Relaxed structures from a DFT study of Ni on Si's site at the Si core of the basal 90° Shockley partial in SiC (P63mc)

They can include metastable forms and reference structures, such as a clean host or a free molecule. Learned potentials proposed many of the starting structures, and made any amorphous part.

The defect in the dipole's cell (C448NiSi447, net moment 2 μB), relaxed in r2SCAN:
896
Lattice="19.5527 -20.1928 -1.5565 17.7566 20.1928 1.5522 0 0 12.3107" pbc="T T T"
Si 8.972 -2.384 -0.185
C 14.205 -10.399 -0.083
C 8.888 -5.502 -0.064
C 17.581 -17.968 -0.014
Si 19.372 -17.347 -0.01
C 19.458 -15.455 -0.013
Si 15.943 -14.802 -0.013
Si 21.245 -14.826 -0.012
C 15.98 -12.915 -0.015
C 21.286 -12.923 -0.014
Si 14.227 -12.268 -0.006
Si 19.514 -12.294 -0.012
Si 24.853 -12.31 -0.02
C 19.521 -10.401 -0.013
C 24.865 -10.398 -0.014
Si 12.439 -9.772 -0.01
Si 17.729 -9.774 -0.02
Si 23.083 -9.756 -0.012
Si 28.433 -9.76 -0.016
C 12.4 -7.905 -0.025
C 17.713 -7.882 -0.012
C 23.074 -7.846 -0.01
C 28.441 -7.831 -0.009
Si 8.882 -7.351 -0.035
Si 14.157 -7.278 -0.024
Si 19.484 -7.246 -0.009
Si 24.856 -7.198 -0.009
Si 30.234 -7.205 -0.017
C 14.122 -5.396 -0.016
C 19.431 -5.355 -0.008
C 24.827 -5.286 -0.003
C 30.26 -5.288 -0.021
Si 10.642 -4.883 -0.02
Si 5.408 -4.812 -0.021
Si 15.868 -4.75 -0.009
Si 21.197 -4.709 -0.009
Si 32.081 -4.69 -0.011
Si 26.617 -4.618 0.031
C 10.651 -3.052 -0.01
C 5.49 -2.926 -0.019
C 15.771 -2.858 0
C 21.083 -2.813 -0.011
C 32.163 -2.784 -0.016
Si 13.986 -2.253 0.002
Si 3.789 -2.239 0.01
Si 19.263 -2.201 -0.006
Si 24.64 -2.116 0.012
Si 30.375 -2.107 -0.029
C 13.784 -0.365 0.027
C 19.054 -0.315 -0.002
C 36.012 -0.306 -0.006
C 26.562 -2.684 0.091
C 4.055 -0.346 0.071
Si 5.932 0.243 0.122
Si 11.99 0.231 0.07
Si 27.17 0.538 0.371
Si 9.405 0.206 1.201
C 8.07 -3.026 1.362
Si 25.079 0.535 1.404
C 8.968 2.097 1.413
C 20.233 -17.983 1.533
C 22.121 -15.468 1.529
C 16.81 -15.438 1.527
Si 23.921 -14.851 1.521
Si 18.591 -14.82 1.527
C 13.337 -12.874 1.529
C 18.636 -12.931 1.527
C 23.954 -12.939 1.521
Si 16.864 -12.308 1.527
Si 22.179 -12.297 1.525
C 16.911 -10.458 1.524
C 11.56 -10.402 1.527
C 22.189 -10.396 1.526
C 27.539 -10.408 1.522
Si 9.778 -9.804 1.524
Ni 15.091 -9.783 1.529
Si 20.404 -9.765 1.527
Si 25.76 -9.754 1.525
C 9.763 -7.94 1.511
C 20.387 -7.865 1.529
C 15.014 -7.841 1.523
C 25.761 -7.832 1.529
Si 11.526 -7.318 1.526
Si 16.811 -7.281 1.527
Si 22.164 -7.228 1.529
Si 27.548 -7.187 1.534
C 6.255 -5.456 1.515
C 11.505 -5.458 1.529
C 16.76 -5.382 1.531
C 22.115 -5.333 1.531
C 27.556 -5.268 1.547
Si 8.028 -4.875 1.457
Si 13.239 -4.785 1.529
Si 18.521 -4.735 1.531
Si 23.889 -4.677 1.533
Si 29.384 -4.655 1.533
C 2.888 -2.872 1.541
C 13.165 -2.893 1.541
C 18.407 -2.839 1.534
C 23.773 -2.782 1.536
C 29.454 -2.759 1.533
Si 6.372 -2.358 1.526
Si 11.394 -2.308 1.525
Si 16.607 -2.218 1.541
Si 21.936 -2.176 1.533
Si 33.117 -2.174 1.527
C 21.692 -0.294 1.53
C 33.361 -0.282 1.501
Si 19.893 0.327 1.54
Si 35.162 0.334 1.524
Si 29.926 0.395 1.524
C 14.382 2.179 1.549
C 19.725 2.22 1.542
Si 5.182 2.797 1.544
Si 10.753 2.759 1.515
Si 16.154 2.822 1.545
Si 21.47 2.865 1.54
Si 31.859 2.893 1.544
C 5.25 4.697 1.535
C 10.688 4.661 1.53
C 16.068 4.712 1.542
C 21.397 4.749 1.545
C 31.924 4.779 1.544
Si 7.057 5.309 1.508
Si 12.47 5.317 1.539
Si 17.839 5.355 1.542
Si 28.43 5.462 1.549
C 7.078 7.231 1.526
C 12.444 7.227 1.54
C 17.799 7.25 1.543
C 23.12 7.283 1.547
C 28.432 7.327 1.545
Si 10.655 7.855 1.537
Si 16.014 7.87 1.543
Si 21.343 7.887 1.544
Si 26.655 7.918 1.549
C 10.658 9.773 1.541
C 16.007 9.764 1.544
C 21.33 9.765 1.543
C 26.647 9.779 1.54
Si 14.23 10.402 1.543
Si 19.559 10.395 1.543
Si 24.869 10.384 1.541
C 14.251 12.309 1.546
C 19.572 12.286 1.544
C 24.865 12.251 1.535
Si 16.04 12.929 1.546
Si 21.347 12.898 1.542
C 16.096 14.823 1.549
C 21.389 14.78 1.543
Si 17.892 15.448 1.549
Si 27.66 -2.092 1.608
C 11.154 -0.419 1.592
C 1.345 -0.319 1.551
C 16.39 -0.332 1.558
Si 3.152 0.301 1.567
Si 14.569 0.285 1.582
C 3.354 2.193 1.551
C 30.084 2.289 1.559
C 24.912 2.387 1.552
Si 26.664 2.993 1.602
C 26.668 4.849 1.574
Si 23.148 5.404 1.551
C 18.005 17.345 1.555
Si 16.256 17.993 1.552
C 28.156 -0.238 1.737
C 6.744 -0.522 1.758
C 8.276 -0.525 2.471
Si 8.806 -2.355 2.905
Si 8.881 -7.338 3.046
C 8.877 -5.478 3.02
Si 10.615 -4.828 3.05
Si 24.681 -2.12 3.044
C 24.41 -0.237 3.001
C 30.82 -0.249 3.015
Si 22.554 0.359 3.049
Si 7.942 2.72 2.971
C 7.955 4.643 3.026
C 17.576 -17.968 3.066
Si 19.368 -17.346 3.07
C 19.455 -15.454 3.069
Si 15.953 -14.788 3.07
Si 21.243 -14.825 3.066
C 15.986 -12.908 3.071
C 21.284 -12.923 3.065
Si 14.228 -12.271 3.066
Si 19.512 -12.294 3.065
Si 24.855 -12.312 3.058
C 14.203 -10.405 3.14
C 19.519 -10.401 3.067
C 24.866 -10.399 3.063
Si 12.442 -9.779 3.063
Si 17.726 -9.776 3.074
Si 23.083 -9.757 3.065
Si 28.433 -9.76 3.064
C 12.406 -7.917 3.065
C 17.711 -7.883 3.067
C 23.074 -7.846 3.067
C 28.441 -7.83 3.074
Si 14.159 -7.281 3.073
Si 19.482 -7.248 3.067
Si 24.857 -7.2 3.068
Si 30.234 -7.205 3.075
C 14.125 -5.398 3.07
C 19.429 -5.357 3.07
C 24.83 -5.289 3.069
C 30.262 -5.289 3.084
Si 5.408 -4.818 3.065
Si 15.868 -4.749 3.071
Si 21.195 -4.711 3.069
Si 32.087 -4.697 3.074
Si 26.62 -4.62 3.075
C 5.495 -2.94 3.072
C 10.573 -2.933 3.056
C 15.768 -2.854 3.077
C 21.077 -2.818 3.07
C 32.182 -2.803 3.079
C 26.57 -2.688 3.078
Si 3.785 -2.248 3.08
Si 13.977 -2.247 3.085
Si 19.26 -2.202 3.073
Si 30.412 -2.112 3.07
C 3.972 -0.35 3.11
C 13.698 -0.364 3.139
C 19.045 -0.317 3.072
C 36.001 -0.304 3.075
Si 5.765 0.241 3.146
Si 0.504 0.319 3.093
Si 17.246 0.31 3.085
Si 32.564 0.359 3.052
C 6.069 2.131 3.067
C 11.662 2.122 3.086
C 17.07 2.204 3.081
C 22.355 2.246 3.081
C 32.711 2.253 3.077
C 27.529 2.379 3.149
Si 2.488 2.829 3.092
Si 13.453 2.783 3.089
Si 18.825 2.843 3.078
Si 24.072 2.93 3.101
Si 34.487 2.867 3.077
Si 29.279 3.002 3.093
C 13.377 4.682 3.08
C 18.742 4.73 3.08
C 24.032 4.802 3.101
C 29.305 4.855 3.083
Si 9.759 5.28 3.064
Si 15.158 5.335 3.082
Si 20.501 5.373 3.082
Si 25.785 5.446 3.107
Si 31.076 5.441 3.082
C 9.758 7.209 3.075
C 15.123 7.239 3.082
C 20.464 7.262 3.083
C 25.773 7.313 3.091
Si 7.978 7.864 3.069
Si 13.334 7.861 3.081
Si 18.684 7.878 3.082
Si 23.996 7.904 3.086
Si 29.32 7.926 3.083
C 13.332 9.767 3.083
C 18.673 9.765 3.082
C 23.985 9.77 3.08
Si 11.553 10.42 3.081
Si 16.899 10.399 3.082
Si 22.212 10.39 3.081
C 11.568 12.344 3.085
C 16.919 12.297 3.084
C 22.217 12.27 3.08
Si 18.699 12.917 3.084
Si 23.99 12.869 3.073
Si 13.366 12.951 3.084
C 18.753 14.807 3.087
C 13.411 14.851 3.085
Si 20.538 15.427 3.084
Si 15.222 15.466 3.087
C 15.328 17.364 3.089
Si 18.911 17.978 3.095
Si 11.82 0.222 3.187
Si 27.876 0.566 3.443
Si 8.338 0.215 4.293
C 8.056 -3.005 4.495
Si 29.97 0.541 4.473
C 8.796 2.083 4.502
C 20.232 -17.982 4.608
Si 22.038 -17.361 4.611
C 22.121 -15.466 4.604
C 16.807 -15.439 4.608
Si 18.586 -14.813 4.608
Si 23.92 -14.85 4.597
C 13.327 -12.888 4.608
C 18.626 -12.916 4.607
C 23.955 -12.938 4.597
Si 16.86 -12.283 4.609
Si 22.179 -12.296 4.602
C 11.551 -10.406 4.605
C 16.862 -10.4 4.617
C 22.191 -10.395 4.604
C 27.539 -10.409 4.599
Si 9.774 -9.805 4.599
Si 15.092 -9.764 4.624
Si 20.408 -9.762 4.606
Si 25.76 -9.753 4.602
C 9.761 -7.942 4.586
C 15.059 -7.884 4.611
C 20.39 -7.862 4.606
C 25.76 -7.83 4.607
Si 11.522 -7.317 4.594
Si 16.819 -7.256 4.607
Si 22.167 -7.224 4.606
Si 27.543 -7.178 4.613
C 6.256 -5.462 4.597
C 11.502 -5.453 4.584
C 16.769 -5.371 4.609
C 22.123 -5.326 4.608
C 27.533 -5.243 4.625
Si 8.019 -4.867 4.556
Si 13.242 -4.792 4.607
Si 18.523 -4.727 4.61
Si 23.901 -4.669 4.606
Si 29.338 -4.604 4.609
C 2.891 -2.866 4.621
C 13.178 -2.912 4.614
C 18.409 -2.835 4.613
C 23.807 -2.766 4.598
C 29.336 -2.63 4.605
Si 11.412 -2.36 4.626
Si 6.375 -2.298 4.608
Si 16.609 -2.217 4.616
Si 21.948 -2.174 4.602
Si 33.128 -2.175 4.609
C 1.36 -0.319 4.641
C 16.404 -0.331 4.623
C 21.692 -0.294 4.579
C 33.361 -0.283 4.607
Si 14.595 0.288 4.64
Si 19.891 0.326 4.601
Si 35.16 0.335 4.618
Si 25.119 0.387 4.6
C 3.368 2.188 4.635
C 14.398 2.181 4.623
C 19.72 2.219 4.616
C 24.959 2.286 4.632
C 30.142 2.391 4.622
Si 10.683 2.686 4.598
Si 5.203 2.782 4.628
Si 16.162 2.825 4.62
Si 21.463 2.865 4.617
Si 31.893 2.936 4.618
C 10.655 4.621 4.61
C 5.257 4.687 4.615
C 16.073 4.714 4.619
C 21.394 4.75 4.621
C 26.666 4.836 4.649
C 31.943 4.808 4.619
Si 7.064 5.295 4.588
Si 12.453 5.297 4.616
Si 17.841 5.356 4.62
Si 23.142 5.417 4.627
Si 28.429 5.451 4.631
C 7.081 7.223 4.604
C 12.436 7.216 4.618
C 17.8 7.251 4.621
C 23.116 7.291 4.624
C 28.432 7.32 4.622
Si 10.653 7.855 4.614
Si 16.015 7.87 4.62
Si 21.341 7.89 4.622
Si 26.656 7.917 4.626
C 10.658 9.774 4.618
C 16.007 9.765 4.621
C 21.328 9.767 4.62
C 26.647 9.777 4.615
Si 14.23 10.404 4.621
Si 19.557 10.396 4.621
Si 24.87 10.385 4.617
C 14.251 12.311 4.623
C 19.571 12.286 4.622
C 24.866 12.256 4.612
Si 16.04 12.93 4.623
Si 21.346 12.897 4.62
C 16.095 14.824 4.625
C 21.388 14.778 4.621
Si 17.891 15.45 4.626
C 18.004 17.348 4.632
Si 16.253 17.993 4.63
Si 27.379 -2.064 4.673
C 6.593 -0.402 4.687
Si 3.18 0.297 4.667
Si 26.67 2.975 4.676
C 11.023 -0.531 4.836
C 26.894 -0.232 4.798
C 9.481 -0.552 5.513
Si 8.972 -2.384 5.97
C 17.581 -17.968 6.142
Si 19.372 -17.344 6.147
C 19.457 -15.451 6.146
Si 15.941 -14.796 6.145
Si 21.245 -14.825 6.144
C 15.972 -12.906 6.145
C 21.286 -12.922 6.142
Si 14.209 -12.271 6.146
Si 19.515 -12.29 6.144
Si 24.854 -12.31 6.135
C 19.524 -10.397 6.145
C 24.866 -10.398 6.141
Si 12.432 -9.786 6.143
Si 17.747 -9.766 6.147
Si 23.084 -9.756 6.143
Si 28.433 -9.76 6.139
C 12.41 -7.912 6.138
C 17.72 -7.872 6.144
C 23.074 -7.845 6.145
C 28.441 -7.831 6.146
Si 8.88 -7.351 6.121
Si 14.168 -7.277 6.146
Si 19.488 -7.241 6.145
Si 24.857 -7.198 6.146
Si 30.234 -7.205 6.138
C 8.886 -5.502 6.093
C 14.126 -5.4 6.148
C 19.435 -5.351 6.147
C 30.26 -5.288 6.135
Si 10.64 -4.883 6.137
Si 5.407 -4.812 6.134
Si 15.872 -4.747 6.149
Si 21.199 -4.707 6.146
Si 32.081 -4.69 6.144
C 10.65 -3.052 6.147
C 5.49 -2.926 6.136
C 21.084 -2.811 6.144
C 32.163 -2.784 6.139
Si 19.264 -2.198 6.149
Si 30.375 -2.107 6.127
C 24.233 -0.261 6.103
C 36.012 -0.306 6.15
C 30.642 -0.216 6.08
Si 22.489 0.35 6.129
Si 32.497 0.37 6.125
C 11.689 2.123 6.141
Si 7.953 2.724 6.09
C 7.958 4.646 6.125
Si 9.76 5.284 6.144
Si 7.978 7.864 6.146
C 14.206 -10.399 6.156
C 24.828 -5.286 6.152
Si 26.617 -4.618 6.186
C 15.772 -2.855 6.156
C 26.563 -2.683 6.247
Si 13.987 -2.251 6.158
Si 3.789 -2.239 6.166
Si 24.64 -2.116 6.167
C 13.784 -0.363 6.182
C 4.055 -0.346 6.226
C 19.055 -0.313 6.152
Si 11.99 0.231 6.226
Si 0.5 0.32 6.168
Si 17.241 0.311 6.165
C 6.099 2.141 6.183
C 17.068 2.204 6.162
C 22.346 2.246 6.152
C 32.7 2.256 6.156
C 27.516 2.355 6.227
Si 13.466 2.796 6.153
Si 18.826 2.84 6.158
Si 24.066 2.934 6.155
Si 29.27 2.948 6.176
Si 34.483 2.864 6.159
C 13.382 4.689 6.155
C 18.742 4.728 6.159
C 24.03 4.803 6.159
C 29.296 4.822 6.169
Si 15.161 5.339 6.156
Si 20.502 5.372 6.161
Si 25.785 5.444 6.181
Si 31.067 5.425 6.159
C 9.759 7.212 6.152
C 15.124 7.24 6.158
C 20.464 7.261 6.161
C 25.772 7.311 6.167
Si 13.335 7.86 6.156
Si 18.684 7.878 6.16
Si 23.996 7.903 6.163
Si 29.316 7.925 6.159
C 13.334 9.765 6.158
C 18.673 9.764 6.16
C 23.985 9.77 6.157
Si 11.555 10.415 6.158
Si 16.899 10.399 6.16
Si 22.212 10.39 6.158
C 11.574 12.332 6.163
C 16.918 12.297 6.162
C 22.216 12.269 6.158
Si 13.369 12.948 6.164
Si 18.699 12.918 6.161
Si 23.99 12.866 6.153
C 13.417 14.847 6.167
C 18.753 14.808 6.164
Si 20.539 15.429 6.163
Si 15.225 15.465 6.166
C 15.335 17.363 6.169
Si 18.913 17.978 6.175
Si 5.932 0.243 6.278
Si 27.17 0.538 6.526
Si 9.405 0.206 7.356
C 8.07 -3.026 7.518
Si 8.026 -4.875 7.612
Si 25.079 0.535 7.559
C 8.968 2.097 7.568
C 20.233 -17.982 7.688
C 22.121 -15.467 7.684
C 16.808 -15.434 7.682
Si 23.921 -14.851 7.677
Si 18.586 -14.81 7.682
C 13.328 -12.882 7.684
C 18.625 -12.914 7.682
C 23.955 -12.939 7.676
Si 16.859 -12.281 7.682
Si 22.18 -12.296 7.68
C 11.549 -10.408 7.682
C 16.863 -10.397 7.681
C 22.193 -10.395 7.682
C 27.54 -10.408 7.678
Si 9.773 -9.805 7.679
Si 15.088 -9.772 7.682
Si 20.412 -9.762 7.683
Si 25.76 -9.754 7.68
C 9.763 -7.941 7.666
C 15.063 -7.889 7.68
C 20.391 -7.862 7.684
C 25.761 -7.831 7.684
Si 11.527 -7.321 7.681
Si 16.823 -7.254 7.683
Si 22.166 -7.226 7.684
Si 27.548 -7.187 7.69
C 6.254 -5.456 7.671
C 11.505 -5.46 7.684
C 16.771 -5.369 7.686
C 22.117 -5.331 7.686
C 27.556 -5.267 7.702
Si 13.238 -4.782 7.684
Si 18.525 -4.725 7.686
Si 23.89 -4.676 7.689
Si 29.384 -4.655 7.688
C 2.889 -2.872 7.697
C 13.165 -2.892 7.696
C 18.411 -2.832 7.689
C 23.774 -2.781 7.691
C 29.454 -2.758 7.689
Si 6.371 -2.357 7.681
Si 11.393 -2.307 7.681
Si 16.609 -2.216 7.696
Si 21.937 -2.175 7.688
Si 33.117 -2.174 7.683
C 11.154 -0.418 7.747
C 1.345 -0.319 7.707
C 16.391 -0.33 7.713
C 21.692 -0.293 7.685
C 33.361 -0.282 7.656
Si 3.152 0.301 7.723
Si 14.57 0.287 7.737
Si 19.893 0.328 7.695
Si 35.163 0.334 7.68
Si 29.926 0.395 7.68
C 3.354 2.193 7.706
C 14.382 2.18 7.705
C 19.725 2.22 7.697
C 30.084 2.289 7.714
C 24.912 2.387 7.707
Si 5.183 2.797 7.699
Si 10.753 2.759 7.67
Si 16.154 2.822 7.7
Si 21.47 2.865 7.695
Si 31.859 2.894 7.699
C 5.25 4.697 7.691
C 10.688 4.661 7.686
C 16.068 4.713 7.697
C 21.397 4.749 7.7
C 26.667 4.848 7.729
C 31.923 4.78 7.699
Si 7.057 5.309 7.663
Si 12.47 5.317 7.694
Si 17.839 5.355 7.698
Si 23.148 5.404 7.706
Si 28.428 5.46 7.703
C 7.078 7.231 7.682
C 12.444 7.227 7.696
C 17.799 7.25 7.698
C 23.12 7.283 7.702
C 28.429 7.325 7.697
Si 10.655 7.855 7.693
Si 16.014 7.87 7.698
Si 21.343 7.887 7.7
Si 26.653 7.917 7.703
C 10.658 9.773 7.697
C 16.007 9.764 7.699
C 21.33 9.765 7.698
C 26.644 9.778 7.694
Si 14.23 10.402 7.699
Si 19.559 10.395 7.699
Si 24.868 10.384 7.695
C 14.251 12.309 7.702
C 19.572 12.286 7.7
C 24.864 12.251 7.691
Si 16.04 12.929 7.702
Si 21.347 12.898 7.697
C 16.096 14.823 7.704
C 21.388 14.78 7.698
Si 17.892 15.448 7.705
C 18.005 17.345 7.711
Si 16.257 17.993 7.708
Si 27.66 -2.092 7.763
Si 26.664 2.992 7.758
C 6.744 -0.522 7.913
C 28.156 -0.238 7.893
C 8.276 -0.525 8.626
Si 8.806 -2.355 9.06
Si 7.942 2.72 9.127
C 17.576 -17.967 9.221
Si 19.368 -17.343 9.224
C 19.455 -15.45 9.222
Si 15.952 -14.783 9.222
Si 21.243 -14.824 9.221
C 15.979 -12.898 9.221
C 21.284 -12.922 9.219
Si 14.212 -12.273 9.222
Si 19.513 -12.289 9.221
Si 24.856 -12.312 9.213
C 14.209 -10.401 9.21
C 19.524 -10.397 9.22
C 24.867 -10.399 9.219
Si 12.435 -9.791 9.218
Si 17.747 -9.767 9.217
Si 23.085 -9.757 9.221
Si 28.433 -9.759 9.22
C 12.416 -7.922 9.213
C 17.719 -7.874 9.222
C 23.075 -7.845 9.223
C 28.441 -7.83 9.229
Si 8.879 -7.338 9.199
Si 14.171 -7.277 9.214
Si 19.488 -7.242 9.223
Si 24.857 -7.199 9.223
Si 30.234 -7.205 9.231
C 8.875 -5.478 9.174
C 14.129 -5.401 9.217
C 19.433 -5.352 9.225
C 24.83 -5.289 9.225
C 30.262 -5.289 9.239
Si 5.408 -4.818 9.22
Si 10.614 -4.827 9.203
Si 15.871 -4.744 9.225
Si 21.197 -4.708 9.225
Si 32.087 -4.697 9.23
Si 26.62 -4.62 9.231
C 5.495 -2.94 9.228
C 10.572 -2.933 9.21
C 15.768 -2.851 9.232
C 21.078 -2.816 9.226
C 32.182 -2.802 9.234
C 26.571 -2.688 9.234
Si 3.784 -2.248 9.236
Si 13.978 -2.244 9.239
Si 19.262 -2.199 9.229
Si 24.681 -2.12 9.2
Si 30.412 -2.111 9.225
C 19.045 -0.315 9.228
C 36.002 -0.304 9.231
C 24.41 -0.237 9.156
C 30.82 -0.249 9.17
Si 0.505 0.319 9.249
Si 17.246 0.311 9.241
Si 22.553 0.36 9.204
Si 32.564 0.36 9.208
C 6.069 2.131 9.222
C 11.662 2.122 9.241
C 17.071 2.205 9.237
C 22.355 2.246 9.237
C 32.711 2.255 9.232
Si 2.489 2.829 9.248
Si 13.453 2.784 9.245
Si 18.826 2.843 9.234
Si 34.487 2.869 9.232
Si 29.278 3 9.249
C 7.955 4.643 9.181
C 13.377 4.682 9.235
C 18.742 4.73 9.236
C 29.302 4.853 9.238
Si 9.759 5.28 9.22
Si 15.158 5.336 9.237
Si 20.502 5.373 9.238
Si 31.072 5.438 9.238
C 9.759 7.209 9.23
C 15.123 7.239 9.237
C 20.464 7.262 9.238
C 25.772 7.312 9.247
Si 7.979 7.864 9.224
Si 13.334 7.861 9.237
Si 18.684 7.878 9.237
Si 23.996 7.904 9.241
Si 29.313 7.921 9.238
C 13.332 9.767 9.238
C 18.673 9.765 9.237
C 23.984 9.77 9.235
Si 11.553 10.42 9.236
Si 16.899 10.399 9.238
Si 22.212 10.39 9.236
C 11.568 12.344 9.24
C 16.919 12.297 9.24
C 22.216 12.27 9.235
Si 18.699 12.917 9.239
Si 23.988 12.869 9.229
Si 13.366 12.951 9.239
C 18.753 14.807 9.242
C 13.411 14.851 9.241
Si 20.538 15.426 9.24
Si 15.222 15.466 9.243
C 15.328 17.364 9.244
C 3.973 -0.35 9.265
C 13.699 -0.363 9.294
Si 5.765 0.241 9.301
Si 11.82 0.222 9.342
C 27.528 2.378 9.304
Si 24.072 2.93 9.257
C 24.032 4.801 9.256
Si 25.785 5.446 9.263
Si 18.911 17.978 9.25
Si 27.876 0.565 9.599
Si 8.338 0.215 10.448
Si 29.97 0.541 10.628
C 16.863 -10.4 10.749
Si 15.095 -9.762 10.74
C 9.761 -7.942 10.737
Si 11.522 -7.317 10.74
C 11.502 -5.453 10.734
Si 8.019 -4.867 10.711
C 8.056 -3.005 10.651
C 21.692 -0.294 10.735
C 8.796 2.083 10.658
Si 7.064 5.295 10.743
C 20.232 -17.982 10.761
Si 22.038 -17.361 10.765
C 22.121 -15.466 10.758
C 16.807 -15.439 10.759
Si 18.586 -14.813 10.761
Si 23.92 -14.85 10.752
C 13.328 -12.885 10.763
C 18.626 -12.916 10.76
C 23.955 -12.938 10.752
Si 16.86 -12.283 10.759
Si 22.18 -12.296 10.757
C 11.553 -10.406 10.758
C 22.191 -10.395 10.759
C 27.539 -10.409 10.755
Si 9.774 -9.805 10.755
Si 20.409 -9.762 10.759
Si 25.76 -9.753 10.758
C 15.059 -7.883 10.75
C 20.39 -7.862 10.762
C 25.76 -7.83 10.763
Si 16.82 -7.255 10.76
Si 22.167 -7.224 10.762
Si 27.543 -7.178 10.768
C 6.256 -5.462 10.752
C 16.769 -5.371 10.763
C 22.123 -5.326 10.764
C 27.533 -5.243 10.781
Si 13.242 -4.791 10.753
Si 18.523 -4.727 10.764
Si 23.901 -4.669 10.762
Si 29.338 -4.604 10.765
C 2.891 -2.866 10.776
C 13.178 -2.912 10.766
C 18.409 -2.835 10.767
C 23.807 -2.766 10.754
C 29.336 -2.63 10.761
Si 11.412 -2.36 10.78
Si 6.375 -2.298 10.764
Si 16.609 -2.217 10.772
Si 21.948 -2.174 10.758
Si 33.128 -2.175 10.764
Si 27.379 -2.064 10.829
C 6.593 -0.402 10.843
C 1.36 -0.319 10.796
C 16.404 -0.331 10.779
C 33.361 -0.283 10.762
Si 3.18 0.297 10.822
Si 14.595 0.288 10.795
Si 19.891 0.327 10.757
Si 35.16 0.335 10.772
Si 25.119 0.387 10.755
C 3.369 2.187 10.79
C 14.398 2.182 10.778
C 19.72 2.219 10.772
C 24.959 2.285 10.788
C 30.142 2.391 10.777
Si 10.683 2.686 10.754
Si 5.203 2.782 10.783
Si 16.162 2.825 10.776
Si 21.463 2.865 10.773
Si 31.893 2.937 10.774
Si 26.67 2.974 10.831
C 10.655 4.621 10.765
C 5.257 4.687 10.77
C 16.073 4.714 10.775
C 21.394 4.75 10.776
C 26.665 4.835 10.805
C 31.943 4.809 10.775
Si 12.453 5.297 10.771
Si 17.841 5.356 10.775
Si 23.142 5.417 10.783
Si 28.429 5.45 10.787
C 7.081 7.223 10.759
C 12.436 7.216 10.773
C 17.8 7.251 10.776
C 23.116 7.291 10.78
C 28.43 7.319 10.78
Si 10.653 7.855 10.77
Si 16.015 7.87 10.775
Si 21.341 7.89 10.777
Si 26.654 7.916 10.783
C 10.658 9.774 10.774
C 16.007 9.765 10.776
C 21.328 9.767 10.776
C 26.645 9.776 10.772
Si 14.23 10.404 10.776
Si 19.557 10.396 10.776
Si 24.869 10.385 10.773
C 14.251 12.311 10.778
C 19.571 12.286 10.778
C 24.865 12.256 10.767
Si 16.04 12.93 10.778
Si 21.346 12.897 10.776
C 16.095 14.824 10.781
C 21.388 14.778 10.777
Si 17.891 15.45 10.782
C 18.004 17.348 10.788
Si 16.253 17.993 10.785
C 11.023 -0.531 10.991
C 26.894 -0.232 10.954
C 9.481 -0.552 11.668
C 30.642 -0.216 12.235
Si 7.953 2.724 12.246
C 24.233 -0.261 12.259
Si 0.5 0.32 12.322
Si 17.24 0.31 12.321
Si 22.489 0.35 12.285
Si 32.497 0.37 12.28
C 6.099 2.14 12.339
C 11.689 2.123 12.297
C 17.068 2.203 12.318
C 22.346 2.246 12.307
C 32.7 2.256 12.311
Si 13.465 2.796 12.308
Si 18.825 2.84 12.314
Si 24.067 2.934 12.31
Si 29.27 2.949 12.332
Si 34.483 2.864 12.313
C 7.958 4.646 12.281
C 13.382 4.689 12.311
C 18.742 4.728 12.315
C 24.03 4.803 12.315
C 29.296 4.822 12.325
Si 9.76 5.284 12.299
Si 15.161 5.339 12.312
Si 20.502 5.372 12.316
Si 25.785 5.444 12.337
Si 31.067 5.426 12.317
C 9.759 7.212 12.307
C 15.124 7.24 12.313
C 20.464 7.261 12.316
C 25.772 7.311 12.324
Si 7.978 7.864 12.302
Si 13.335 7.86 12.311
Si 18.684 7.878 12.315
Si 23.996 7.903 12.319
Si 29.316 7.925 12.317
C 13.334 9.765 12.313
C 18.673 9.764 12.315
C 23.985 9.77 12.313
Si 11.555 10.415 12.314
Si 16.899 10.399 12.316
Si 22.212 10.39 12.314
C 11.574 12.332 12.318
C 16.918 12.297 12.317
C 22.217 12.269 12.313
Si 13.369 12.948 12.319
Si 18.699 12.918 12.317
Si 23.99 12.866 12.308
C 13.417 14.847 12.323
C 18.753 14.808 12.319
Si 20.539 15.429 12.318
Si 15.225 15.465 12.321
C 15.335 17.363 12.325
Si 18.913 17.978 12.33
C 27.516 2.355 12.383
